Relaxed structures: CF on MoS2

In the stack, the two sheets are strained by up to about 3% to share a cell.

The stack (C26F26Mo9S18), relaxed in r2SCAN+rVV10:
79
Lattice="9.4049 0 0 -4.7025 8.1449 0 0 0 23.3799" pbc="T T F"
S 0 1.81 6.987
S 3.136 1.81 6.987
S 6.269 1.811 6.987
S -1.568 4.525 6.987
S 1.568 4.525 6.987
S 4.702 4.524 6.987
S -3.135 7.24 6.988
S 0 7.241 6.987
S 3.135 7.24 6.988
Mo 0 0 8.556
Mo 3.135 0 8.556
Mo 6.27 0 8.556
Mo -1.568 2.715 8.556
Mo 1.568 2.715 8.556
Mo 4.703 2.715 8.556
Mo -3.135 5.429 8.556
Mo 0 5.43 8.556
Mo 3.135 5.43 8.556
S 0 1.811 10.122
S 3.137 1.81 10.124
S 6.269 1.811 10.125
S -1.568 4.525 10.124
S 1.569 4.525 10.124
S 4.702 4.524 10.126
S -3.135 7.238 10.124
S 0 7.24 10.125
S 3.133 7.24 10.124
F 4.289 0.379 13.143
F 6.822 1.004 13.144
F -0.051 1.632 13.146
F 2.48 2.259 13.144
F 5.012 2.885 13.142
F -1.861 3.511 13.144
F 0.67 4.137 13.144
F 3.204 4.765 13.142
F 5.736 5.392 13.143
F -1.137 6.017 13.142
F 1.396 6.644 13.142
F 3.929 7.271 13.145
F -2.945 7.898 13.145
C 4.289 0.379 14.52
C 6.822 1.005 14.521
C -0.052 1.632 14.524
C 2.48 2.259 14.522
C 5.012 2.885 14.52
C -1.86 3.511 14.521
C 0.671 4.138 14.521
C 3.204 4.765 14.52
C 5.736 5.391 14.52
C -1.137 6.018 14.52
C 1.395 6.644 14.52
C 3.928 7.271 14.522
C -2.945 7.898 14.522
C 0.31 0.17 15.004
C 2.842 0.797 15.003
C 5.374 1.423 15.002
C 7.906 2.049 15.003
C 1.033 2.676 15.004
C 3.565 3.303 15.002
C 6.098 3.929 15.002
C -0.775 4.556 15.003
C 1.757 5.182 15.002
C 4.289 5.809 15.003
C -2.584 6.436 15.003
C -0.052 7.062 15.002
C 2.481 7.688 15.003
F 0.31 0.17 16.38
F 2.843 0.796 16.379
F 5.374 1.423 16.379
F 7.906 2.05 16.379
F 1.034 2.676 16.38
F 3.566 3.303 16.379
F 6.098 3.93 16.379
F -0.775 4.556 16.379
F 1.757 5.182 16.379
F 4.289 5.809 16.379
F -2.584 6.435 16.379
F -0.052 7.061 16.379
F 2.48 7.688 16.379
